Relaxed surfaces of V2RhIr5 (P4/mmm)

Miller indices refer to the conventional cell with roughly a = 3.8 Å, c = 7.6 Å. A slab's termination, or an adsorbate's site, needn't be the most stable one. Unless it was free, the lattice is the bulk crystal's, which may come from another functional.

A (112) slab (25 Ir, 5 Rh and 10 V atoms), relaxed in r2SCAN:
40
Lattice="5.3875 0 0 0 9.3016 0 0 0 23.3485" pbc="T T F"
Ir 1.383 0.783 7.339
Ir 4.004 0.783 7.339
Ir 2.694 3.049 7.345
Ir 1.306 5.417 7.339
Ir 4.082 5.417 7.339
Rh 0 7.698 7.319
V 0 3.094 7.404
V 2.694 7.745 7.417
V 2.694 1.521 9.394
V 0 6.177 9.378
Ir 0 1.53 9.488
Ir 1.342 3.854 9.483
Ir 4.045 3.854 9.483
Rh 2.694 6.179 9.488
Ir 1.35 8.495 9.473
Ir 4.038 8.495 9.473
Ir 1.346 2.298 11.676
Ir 4.041 2.298 11.676
Rh 0 4.621 11.674
V 2.694 4.621 11.674
Ir 1.346 6.943 11.673
Ir 4.041 6.943 11.673
V 0 9.272 11.674
Ir 2.694 9.272 11.674
Ir 1.35 0.747 13.876
Ir 4.038 0.747 13.876
Rh 2.694 3.062 13.86
Ir 1.342 5.388 13.866
Ir 4.045 5.388 13.866
Ir 0 7.712 13.861
V 0 3.065 13.971
V 2.694 7.721 13.955
V 2.694 1.497 15.931
V 0 6.148 15.944
Rh 0 1.544 16.03
Ir 1.306 3.825 16.009
Ir 4.082 3.825 16.009
Ir 2.694 6.193 16.003
Ir 1.383 8.459 16.009
Ir 4.004 8.459 16.009

A (113) slab (60 Ir, 12 Rh and 24 V atoms), relaxed in r2SCAN:
96
Lattice="5.3875 0 0 0 22.1631 0 0 0 25.6191" pbc="T T F"
Rh 0 19.97 7.425
V 2.694 20.386 7.526
Ir 1.36 0.307 7.801
Ir 4.027 0.307 7.801
Ir 1.346 11.532 7.829
Ir 4.041 11.532 7.829
Ir 2.694 2.519 8.267
V 0 2.627 8.345
V 2.694 13.615 8.322
Ir 0 13.674 8.27
Ir 1.306 4.855 8.729
Ir 4.082 4.855 8.729
Ir 1.392 15.972 8.723
Ir 3.996 15.972 8.723
Rh 2.694 18.251 8.984
V 0 18.175 9.101
Rh 0 7.101 9.155
V 2.694 7.125 9.27
Ir 1.368 9.425 9.611
Ir 4.02 9.425 9.611
Ir 1.354 20.526 9.612
Ir 4.033 20.526 9.612
V 2.694 0.622 9.955
V 0 11.68 9.95
Ir 2.694 11.701 10.05
Ir 0 0.637 10.091
Ir 1.346 2.906 10.518
Ir 4.042 2.906 10.518
Ir 1.355 14.014 10.523
Ir 4.032 14.014 10.523
V 0 5.212 10.874
V 2.694 16.264 10.902
Rh 2.694 5.191 10.978
Rh 0 16.271 10.975
Ir 1.354 7.464 11.418
Ir 4.034 7.464 11.418
Ir 1.348 18.552 11.385
Ir 4.04 18.552 11.385
V 2.694 9.71 11.787
Ir 0 9.746 11.908
Ir 2.694 20.824 11.94
V 0 20.862 11.969
Ir 1.347 12.034 12.344
Ir 4.041 12.034 12.344
Ir 1.352 0.948 12.362
Ir 4.036 0.948 12.362
Rh 0 3.212 12.824
V 2.694 3.251 12.842
V 0 14.278 12.777
Rh 2.694 14.317 12.795
Ir 1.347 5.495 13.275
Ir 4.041 5.495 13.275
Ir 1.342 16.582 13.257
Ir 4.045 16.582 13.257
Ir 2.694 7.783 13.712
V 2.694 18.831 13.65
Ir 0 18.868 13.679
V 0 7.819 13.832
Ir 1.34 10.065 14.201
Ir 4.047 10.065 14.201
Ir 1.346 21.14 14.234
Ir 4.041 21.14 14.234
Rh 2.694 1.258 14.644
Rh 0 12.339 14.641
V 0 1.265 14.717
V 2.694 12.317 14.746
Ir 1.338 3.515 15.096
Ir 4.049 3.515 15.096
Ir 1.348 14.623 15.101
Ir 4.04 14.623 15.101
Ir 2.694 16.892 15.528
Ir 0 5.828 15.569
V 2.694 5.849 15.669
V 0 16.907 15.665
Ir 1.326 8.104 16.008
Ir 4.062 8.104 16.008
Ir 1.34 19.166 16.007
Ir 4.048 19.166 16.007
V 0 10.405 16.349
Rh 2.694 10.428 16.464
V 2.694 21.517 16.518
Rh 0 21.441 16.635
Ir 1.302 1.557 16.896
Ir 4.085 1.557 16.896
Ir 1.388 12.674 16.89
Ir 4 12.674 16.89
V 0 3.915 17.297
Ir 2.694 3.855 17.349
V 2.694 14.903 17.274
Ir 0 15.01 17.352
Ir 1.348 5.997 17.79
Ir 4.04 5.997 17.79
Ir 1.334 17.222 17.818
Ir 4.054 17.222 17.818
V 0 19.307 18.094
Rh 2.694 19.723 18.194

A (111) slab (50 Ir, 10 Rh and 20 V atoms), relaxed in r2SCAN:
80
Lattice="5.3875 0 0 0 16.0935 0 0 0 27.2517" pbc="T T F"
Rh 0 15.133 7.348
V 2.694 15.06 7.528
Ir 1.401 4.861 8.033
Ir 3.987 4.861 8.033
Ir 1.304 12.965 7.973
Ir 4.083 12.965 7.973
Ir 0 2.657 8.648
Ir 2.694 10.702 8.618
V 2.694 2.792 8.675
V 0 10.746 8.676
Ir 1.342 0.462 9.127
Ir 4.045 0.462 9.127
Ir 1.378 8.502 9.214
Ir 4.01 8.502 9.214
V 2.694 6.269 9.717
V 0 14.294 9.689
Rh 2.694 14.305 9.816
Rh 0 6.253 9.856
Ir 1.346 3.992 10.477
Ir 4.042 3.992 10.477
Ir 1.345 12.041 10.47
Ir 4.043 12.041 10.47
V 2.694 9.768 10.97
V 0 1.754 11.081
Ir 2.694 1.758 11.081
Ir 0 9.803 11.085
Ir 1.347 7.565 11.729
Ir 4.041 7.565 11.729
Ir 1.349 15.621 11.719
Ir 4.038 15.621 11.719
Rh 0 13.382 12.347
Rh 2.694 5.333 12.365
V 0 5.396 12.406
V 2.694 13.396 12.424
Ir 1.346 3.103 12.998
Ir 4.042 3.103 12.998
Ir 1.342 11.152 13
Ir 4.046 11.152 13
Ir 0 0.867 13.626
V 2.694 0.867 13.626
V 0 8.914 13.626
Ir 2.694 8.914 13.626
Ir 1.342 6.676 14.252
Ir 4.046 6.676 14.252
Ir 1.346 14.725 14.254
Ir 4.042 14.725 14.254
V 2.694 4.432 14.828
V 0 12.432 14.845
Rh 0 4.445 14.905
Rh 2.694 12.495 14.886
Ir 1.349 2.207 15.533
Ir 4.038 2.207 15.533
Ir 1.347 10.263 15.522
Ir 4.041 10.263 15.522
Ir 0 8.024 16.167
V 0 16.074 16.17
Ir 2.694 16.07 16.171
V 2.694 8.06 16.282
Ir 1.345 5.787 16.782
Ir 4.043 5.787 16.782
Ir 1.346 13.836 16.775
Ir 4.042 13.836 16.775
Rh 2.694 3.523 17.436
Rh 0 11.575 17.396
V 2.694 11.559 17.535
V 0 3.534 17.562
Ir 1.378 9.325 18.038
Ir 4.01 9.325 18.038
Ir 1.342 1.272 18.125
Ir 4.045 1.272 18.125
V 0 7.082 18.576
Ir 2.694 7.126 18.634
V 2.694 15.036 18.577
Ir 0 15.171 18.604
Ir 1.401 12.967 19.219
Ir 3.987 12.967 19.219
Ir 1.304 4.863 19.279
Ir 4.083 4.863 19.279
V 2.694 2.768 19.724
Rh 0 2.695 19.904

A (110) slab (20 Ir, 4 Rh and 8 V atoms), relaxed in r2SCAN:
32
Lattice="5.3875 0 0 0 7.5825 0 0 0 25.335" pbc="T T F"
Ir 1.407 5.68 7.438
Ir 3.981 5.68 7.438
Rh 0 0.003 8.695
Ir 0 3.794 8.741
V 2.694 3.937 8.723
V 2.694 7.44 8.738
Ir 1.348 1.893 9.914
Ir 4.04 1.893 9.914
Ir 1.347 5.695 10.017
Ir 4.04 5.695 10.017
Rh 2.694 0.012 11.33
V 0 0.106 11.292
V 0 3.694 11.316
Ir 2.694 3.781 11.322
Ir 1.354 1.895 12.658
Ir 4.034 1.895 12.658
Ir 1.34 5.688 12.677
Ir 4.047 5.688 12.677
Ir 0 3.802 14.013
V 2.694 3.889 14.019
V 2.694 7.477 14.043
Rh 0 7.571 14.005
Ir 1.346 1.887 15.318
Ir 4.041 1.887 15.318
Ir 1.346 5.69 15.421
Ir 4.041 5.69 15.421
V 0 0.142 16.597
V 0 3.645 16.612
Ir 2.694 3.788 16.594
Rh 2.694 7.58 16.64
Ir 1.287 1.902 17.897
Ir 4.1 1.902 17.897
